Relaxed structures: I4/mcm Ba3TiS5(001) on R-3m CuGaO2(01-12)

1 cell of Ba3TiS5(001) on 4 of CuGaO2(01-12), with [010] along [4-1-3-1]; the film is strained by +0.3% and −0.7% in the plane and +0.3% along its normal. The learned potential PET-MAD placed the film on the substrate, for up to three pairs of terminations. DFT then relaxed up to 6 Å on each side of the interface, with the rest of the substrate held and the rest of the film rigid, and the same atoms of each slab alone.

The interface (18 Ba, 36 Cu, 36 Ga, 72 O, 30 S and 6 Ti atoms), relaxed in r2SCAN+rVV10:
198
Lattice="5.92 5.9763 0 -5.92 5.9763 0 0 0 57.6" pbc="T T F"
O -0.001 1.851 6.759
O -2.961 7.828 6.759
O -0.001 7.828 6.759
O 2.959 7.828 6.759
Cu 0.001 0.082 7.329
Ga -1.481 2.864 7.346
Ga 1.479 2.864 7.346
Cu -2.959 6.058 7.329
Cu 0.001 6.058 7.329
Cu 2.961 6.058 7.329
Ga -1.481 8.841 7.346
Ga 1.479 8.841 7.346
O -2.959 4.229 7.714
O 0.001 4.229 7.714
O 2.961 4.229 7.714
O 0.001 10.205 7.714
O -1.479 2.615 9.263
O 1.481 2.615 9.263
O -1.479 8.591 9.263
O 1.481 8.591 9.263
Ga -2.96 3.848 9.698
Ga 0 3.848 9.698
Ga 2.96 3.848 9.698
Ga 0 9.824 9.698
Cu -4.437 6.814 9.764
Cu -1.477 6.814 9.764
Cu 1.483 6.814 9.764
Cu 4.442 6.814 9.764
O -4.439 5.037 10.237
O -1.479 5.037 10.237
O 1.481 5.037 10.237
O 4.441 5.037 10.237
O -2.96 3.352 11.636
O 0 3.352 11.636
O 2.96 3.352 11.636
O 0 9.328 11.636
Cu 0 1.578 12.166
Ga -4.44 4.566 12.166
Ga -1.48 4.566 12.166
Ga 1.48 4.566 12.166
Ga 4.44 4.566 12.166
Cu -2.96 7.554 12.166
Cu 0 7.554 12.166
Cu 2.96 7.554 12.166
O -2.96 5.78 12.695
O 0 5.78 12.695
O 2.96 5.78 12.695
O 0 11.757 12.695
O -1.48 4.085 14.093
O 1.48 4.085 14.093
O -1.48 10.061 14.093
O 1.48 10.061 14.093
Cu -1.48 2.311 14.622
Cu 1.48 2.311 14.622
Ga -2.96 5.299 14.622
Ga 0 5.299 14.622
Ga 2.96 5.299 14.622
Cu -1.48 8.287 14.622
Cu 1.48 8.287 14.622
Ga 0 11.276 14.622
O -4.44 6.513 15.151
O -1.48 6.513 15.151
O 1.48 6.513 15.151
O 4.44 6.513 15.151
O -2.96 4.818 16.549
O 0 4.818 16.549
O 2.96 4.818 16.549
O 0 10.794 16.549
Cu -2.96 3.044 17.078
Cu 0 3.044 17.078
Cu 2.96 3.044 17.078
Ga -4.44 6.032 17.078
Ga -1.48 6.032 17.078
Ga 1.48 6.032 17.078
Ga 4.44 6.032 17.078
Cu 0 9.021 17.078
O 0 1.27 17.608
O -2.96 7.247 17.608
O 0 7.246 17.608
O 2.96 7.247 17.608
O -4.44 5.551 19.005
O -1.48 5.551 19.005
O 1.48 5.551 19.005
O 4.44 5.551 19.005
Ga 0 0.789 19.535
Cu -1.48 3.777 19.535
Cu 1.48 3.777 19.535
Ga -2.96 6.765 19.535
Ga 0 6.765 19.535
Ga 2.96 6.765 19.535
Cu -1.48 9.754 19.535
Cu 1.48 9.754 19.535
O -1.48 2.003 20.064
O 1.48 2.003 20.064
O -1.48 7.979 20.064
O 1.48 7.979 20.064
O 0 0.308 21.462
O -2.96 6.284 21.462
O 0 6.284 21.462
O 2.96 6.284 21.462
Ga -1.48 1.522 21.991
Ga 1.48 1.522 21.991
Cu -2.96 4.51 21.991
Cu 0 4.51 21.991
Cu 2.96 4.51 21.991
Ga -1.48 7.498 21.991
Ga 1.48 7.498 21.991
Cu 0 10.486 21.991
O 0.008 2.731 22.517
O -2.97 8.705 22.515
O 0.003 8.714 22.515
O 2.96 8.713 22.52
O -4.444 6.998 23.935
O -1.482 7.031 23.903
O 1.481 7.024 23.911
O 4.447 7.036 23.912
Ga 0.003 2.235 24.448
Cu 1.482 5.25 24.409
Cu -1.444 5.26 24.394
Cu 4.404 5.266 24.4
Ga -2.964 8.197 24.444
Ga 0.015 8.26 24.444
Cu -4.438 5.221 24.484
Ga 2.952 8.239 24.456
O -1.448 3.493 24.911
O 1.479 3.469 24.922
O -1.516 9.468 24.889
O 1.491 9.425 25.017
O -0.098 7.769 26.324
O 3.066 7.762 26.349
O -2.977 7.766 26.429
O 0.019 1.824 26.458
Cu -0.006 5.938 26.69
Ga -1.496 3.154 26.806
Ga 1.487 3.159 26.823
Cu -2.971 5.936 26.833
Ga -1.49 9.147 26.778
Cu -0.005 11.926 26.796
Cu 2.963 5.971 26.965
Ga 1.503 8.852 27.057
O -0.008 10.159 27.415
O -2.937 4.197 27.491
O -0.008 4.199 27.46
O 2.959 4.152 27.456
S 1.532 7.553 28.972
Ba -0.652 5.577 29.764
Ba 0.65 10.257 29.969
S -2.787 4.477 31.857
S -0.912 8.249 31.881
S 0.862 4.194 32.028
S 5.022 5.974 32.067
Ti -1.011 4.187 33.245
Ti -0.995 10.06 33.249
Ba 1.97 7.064 33.5
Ba -3.99 7.137 33.571
S -1.066 2.411 34.651
S 3.183 4.098 34.695
S -0.985 5.902 34.702
S 0.764 10.04 34.67
Ba -2.915 4.128 36.773
Ba 0.904 4.121 36.773
Ba 4.919 6.058 36.772
S -3.965 7.113 36.775
S 1.954 7.113 36.77
Ba -1.012 8.171 36.773
S -1.006 2.347 38.889
S 3.141 4.125 38.887
S -1.004 5.905 38.891
S 0.765 10.103 38.884
Ti -1.005 4.125 40.249
Ba 1.954 7.113 40.249
Ba -3.965 7.115 40.251
Ti -1.007 10.101 40.252
S -2.777 4.129 41.613
S 0.765 4.125 41.617
S 4.909 5.904 41.611
S -0.999 8.322 41.609
Ba -1.012 2.195 43.727
Ba 3.005 4.128 43.727
Ba -1.001 6.058 43.727
S -3.966 7.113 43.724
S 1.955 7.113 43.729
Ba 0.904 10.098 43.727
S -2.768 4.093 45.79
S 4.893 5.852 45.806
S 0.733 4.239 45.859
S -0.892 8.3 45.859
Ba -3.992 7.142 46.917
Ti -1.054 4.147 47.225
Ba 2.007 7.015 47.22
Ti -0.958 10.086 47.235
S -0.972 2.244 48.401
S 3.123 3.922 48.478
S 0.844 10.151 48.625
S -1.419 5.886 48.656
Ba -0.884 8.335 50.426
Ba -2.603 3.558 50.531
S 1.711 7.22 50.834

The strained slab of I4/mcm Ba3TiS5(001) alone (18 Ba, 30 S and 6 Ti atoms), relaxed in r2SCAN+rVV10:
54
Lattice="5.92 5.9763 0 -5.92 5.9763 0 0 0 35.84" pbc="T T F"
S 1.56 7.548 6.989
Ba -0.431 5.797 7.927
Ba 0.7 10.038 7.998
S -2.762 4.529 9.848
S -0.898 8.214 9.951
S 0.888 4.173 10.125
S 5.07 5.921 10.072
Ti -1.026 4.183 11.277
Ti -0.972 10.053 11.297
Ba 1.995 7.041 11.547
Ba -3.991 7.123 11.606
S -1.087 2.396 12.672
S 3.209 4.107 12.749
S 0.789 10.035 12.709
S -0.993 5.887 12.751
Ba -2.909 4.126 14.817
Ba 0.909 4.119 14.817
Ba 4.924 6.055 14.816
S -3.959 7.111 14.819
S 1.959 7.111 14.814
Ba -1.006 8.169 14.817
S -1 2.344 16.933
S 3.147 4.123 16.931
S -0.998 5.902 16.934
S 0.77 10.101 16.928
Ti -1 4.123 18.293
Ba -3.96 7.112 18.294
Ba 1.96 7.111 18.293
Ti -1.001 10.099 18.295
S -2.772 4.127 19.657
S 0.771 4.123 19.661
S 4.914 5.902 19.655
S -0.994 8.319 19.653
Ba -1.006 2.193 21.771
Ba 3.011 4.126 21.771
Ba -0.996 6.055 21.77
S -3.961 7.111 21.768
S 1.961 7.111 21.773
Ba 0.909 10.095 21.771
S -2.763 4.091 23.833
S 4.899 5.849 23.849
S 0.739 4.237 23.902
S -0.887 8.297 23.903
Ba -3.987 7.14 24.961
Ti -1.048 4.145 25.269
Ba 2.013 7.013 25.264
Ti -0.953 10.084 25.279
S -0.967 2.241 26.445
S 3.128 3.919 26.522
S -1.414 5.883 26.699
S 0.85 10.149 26.669
Ba -0.878 8.333 28.47
Ba -2.597 3.556 28.575
S 1.716 7.218 28.878
